Relaxed surfaces of SeCd2S7Mg6 (P-4m2)

Miller indices refer to the conventional cell with roughly a = 4.0 Å, c = 23.1 Å. A slab's termination, or an adsorbate's site, needn't be the most stable one. Unless it was free, the lattice is the bulk crystal's, which may come from another functional.

A (118) slab (12 Cd, 36 Mg, 42 S and 6 Se atoms), relaxed in r2SCAN with the first 32 atoms held:
96
Lattice="5.7571 0 0 0 32.4845 0 0 0 24.9807" pbc="T T F"
S 0 3.814 11.331
Mg 4.318 5.808 11.295
S 0 7.794 11.251
Cd 4.318 9.889 11.315
Mg 4.318 1.82 11.367
Mg 4.318 30.315 11.439
S 0 32.31 11.403
Se 0 12.079 11.475
S 0 24.332 11.547
Mg 4.318 26.326 11.511
S 0 28.321 11.475
Cd 4.318 14.268 11.636
S 0 20.343 11.619
Mg 4.318 22.337 11.583
S 0 16.363 11.7
Mg 4.318 18.349 11.656
Mg 1.439 3.768 13.325
S 2.879 5.754 13.281
Cd 1.439 7.848 13.345
S 2.879 1.774 13.362
S 2.879 30.269 13.433
Mg 1.439 32.264 13.397
Se 2.879 10.038 13.505
Mg 1.439 24.286 13.541
S 2.879 26.28 13.505
Mg 1.439 28.275 13.469
S 2.879 18.302 13.649
Mg 1.439 20.297 13.613
S 2.879 22.291 13.577
Cd 1.439 12.228 13.666
S 2.879 14.322 13.73
Mg 1.439 16.308 13.686
S 0.022 11.959 7.105
Se 0.174 16.335 7.089
S 0.025 7.907 7.24
S 0.039 3.87 7.297
S 0.05 28.342 7.433
S 0.046 32.341 7.365
S 0.125 20.429 7.519
S 0.054 24.359 7.501
Mg 4.642 9.941 7.638
Mg 4.631 1.867 7.748
Mg 4.633 5.889 7.681
Cd 4.773 14.126 7.684
Mg 4.629 30.347 7.818
Cd 4.615 18.368 7.934
Mg 4.622 22.376 7.948
Mg 4.626 26.356 7.889
Mg 1.426 7.868 9.215
S 2.842 9.878 9.236
Cd 1.416 11.991 9.207
Mg 1.423 3.856 9.286
S 2.855 5.863 9.316
S 2.858 1.856 9.385
Se 2.85 14.194 9.436
Mg 1.421 28.343 9.43
Mg 1.423 32.339 9.358
Cd 1.317 16.352 9.473
Mg 1.42 24.353 9.5
S 2.86 26.349 9.531
S 2.859 30.341 9.458
Mg 1.415 20.379 9.568
S 2.868 22.363 9.6
S 2.851 18.39 9.689
S 5.73 3.726 15.292
Mg 4.294 1.737 15.413
S 5.738 28.252 15.45
S 5.747 32.238 15.381
Cd 4.196 5.764 15.508
Se 5.728 7.922 15.545
S 5.738 24.26 15.523
Mg 4.299 30.248 15.48
S 5.736 20.26 15.595
Mg 4.302 22.262 15.623
Mg 4.3 26.258 15.551
S 5.72 12.239 15.745
S 5.734 16.253 15.664
Mg 4.302 18.26 15.694
Cd 4.295 10.125 15.774
Mg 4.305 14.248 15.765
Cd 1.736 3.749 17.047
Mg 1.743 32.225 17.033
Mg 1.748 28.245 17.092
Mg 1.752 20.249 17.233
Mg 1.75 24.254 17.162
Cd 1.894 7.991 17.297
Mg 1.763 12.175 17.343
Mg 1.754 16.228 17.299
S 3.003 1.687 17.462
S 2.929 26.258 17.548
S 2.933 30.242 17.48
S 2.924 22.26 17.616
S 2.904 14.209 17.74
S 2.918 18.246 17.683
Se 3.052 5.781 17.891
S 2.901 10.158 17.875

A (001) slab (2 Cd, 6 Mg, 7 S and 1 Se atoms), relaxed in r2SCAN with the first 10 atoms held:
16
Lattice="4.0709 0 0 0 4.0709 0 0 0 35.6333" pbc="T T F"
S 0 0 11.463
Mg 0 2.035 12.844
S 2.035 2.035 14.225
Mg 2.035 0 15.606
S 0 0 16.988
Mg 0 2.035 18.369
S 2.035 2.035 19.75
Mg 2.035 0 21.131
S 0 0 22.512
Mg 0 2.035 23.893
Cd 0 2.035 7.12
S 2.035 2.035 8.696
Mg 2.035 0 10.102
S 2.035 2.035 25.244
Cd 2.035 0 26.803
Se 0 0 28.475

A (100) slab (6 Cd, 18 Mg, 21 S and 3 Se atoms), relaxed in r2SCAN with the first 16 atoms held:
48
Lattice="4.0709 0 0 0 22.9116 0 0 0 24.5572" pbc="T T F"
Se 0 0 11.261
Cd 2.035 1.658 11.261
S 0 5.931 11.261
Mg 2.035 7.312 11.261
S 0 11.456 11.261
Mg 2.035 12.837 11.261
S 0 16.981 11.261
Mg 2.035 18.361 11.261
S 2.035 3.181 13.296
Mg 0 4.55 13.296
S 2.035 8.693 13.296
Mg 0 10.075 13.296
S 2.035 14.218 13.296
Mg 0 15.599 13.296
S 2.035 19.731 13.296
Cd 0 21.253 13.296
Se 0 22.777 6.853
S 0 11.406 7.15
S 0 5.894 7.163
S 0 16.96 7.167
Cd 2.035 1.216 7.637
Mg 2.035 7.02 7.561
Mg 2.035 12.534 7.557
Mg 2.035 18.087 7.585
Cd 0 21.356 9.07
S 2.035 3.155 9.198
Mg 0 4.549 9.174
Mg 0 10.094 9.189
Mg 0 15.62 9.186
S 2.035 8.727 9.261
S 2.035 14.247 9.252
S 2.035 19.813 9.264
S 0 5.947 15.304
S 0 11.482 15.304
S 0 17.011 15.3
Se 0 0.02 15.378
Cd 2.035 1.712 15.444
Mg 2.035 7.324 15.366
Mg 2.035 12.855 15.369
Mg 2.035 18.383 15.378
Mg 0 4.248 17.013
Mg 0 9.768 16.998
Mg 0 15.302 16.998
Cd 0 20.91 16.997
S 2.035 8.638 17.403
S 2.035 14.173 17.404
S 2.035 3.149 17.51
S 2.035 19.627 17.466

A (201) slab (12 Cd, 36 Mg, 42 S and 6 Se atoms), relaxed in r2SCAN with the first 36 atoms held:
96
Lattice="4.0709 0 0 0 46.0036 0 0 0 26.4099" pbc="T T F"
Se 0 22.461 10.963
Cd 2.035 24.113 11.11
S 2.035 2.628 11.245
Mg 0 3.992 11.366
S 0 28.369 11.488
Mg 2.035 29.745 11.61
S 2.035 8.119 11.733
Mg 0 9.495 11.855
S 0 33.872 11.977
Mg 2.035 35.248 12.099
S 2.035 13.622 12.222
Mg 0 14.998 12.344
S 0 39.376 12.466
Mg 2.035 40.751 12.588
S 2.035 19.113 12.709
Cd 0 20.63 12.844
Se 0 45.283 12.991
Cd 2.035 0.931 13.138
S 2.035 25.45 13.272
Mg 0 26.814 13.394
S 0 5.187 13.516
Mg 2.035 6.563 13.638
S 2.035 30.941 13.76
Mg 0 32.316 13.882
S 0 10.69 14.005
Mg 2.035 12.066 14.127
S 2.035 36.444 14.249
Mg 0 37.819 14.371
S 0 16.194 14.493
Mg 2.035 17.569 14.616
S 2.035 41.935 14.737
Cd 0 43.451 14.872
Se 0 22.101 15.018
Cd 2.035 23.753 15.165
S 2.035 2.268 15.3
Mg 0 3.632 15.421
S 2.035 2.975 7.109
S 0 28.639 7.474
S 2.035 8.454 7.647
Mg 0 3.966 7.696
S 0 34.223 7.897
Mg 2.035 29.662 7.978
Mg 0 9.526 8.142
S 2.035 13.961 8.134
Mg 2.035 35.294 8.393
S 0 39.786 8.415
S 2.035 19.395 8.545
Mg 0 15.048 8.628
Se 0 45.581 8.604
Cd 2.035 1.183 8.92
Mg 2.035 40.887 8.924
Cd 0 20.641 9.122
S 2.035 25.687 9.245
Mg 0 26.975 9.269
S 0 5.581 9.518
Mg 2.035 6.926 9.53
S 2.035 31.337 9.761
Mg 0 32.676 9.763
S 0 11.086 9.992
Mg 2.035 12.448 10.025
S 2.035 36.852 10.246
Mg 0 38.224 10.251
S 0 16.592 10.487
Mg 2.035 17.966 10.495
Cd 0 43.979 10.566
S 2.035 42.406 10.796
S 0 28.013 15.567
Mg 2.035 29.435 15.681
S 2.035 7.777 15.775
Mg 0 9.142 15.937
S 0 33.524 16.028
Mg 2.035 34.89 16.171
S 2.035 13.288 16.261
Mg 0 14.639 16.424
S 0 39.02 16.513
Mg 2.035 40.352 16.63
Cd 2.035 0.275 16.653
S 2.035 18.817 16.754
Cd 0 20.312 17.01
Mg 0 26.222 17.07
Mg 2.035 5.904 17.28
Se 0 44.843 17.299
S 2.035 25.038 17.534
S 0 4.73 17.584
Mg 0 31.671 17.552
Mg 2.035 11.416 17.779
S 2.035 30.491 17.867
Mg 0 37.139 18.025
S 0 10.263 18.095
Mg 2.035 16.924 18.253
S 2.035 35.995 18.345
S 0 15.785 18.576
Cd 0 42.573 18.587
Cd 2.035 22.837 18.754
S 2.035 41.303 18.906
Se 0 21.471 19.416
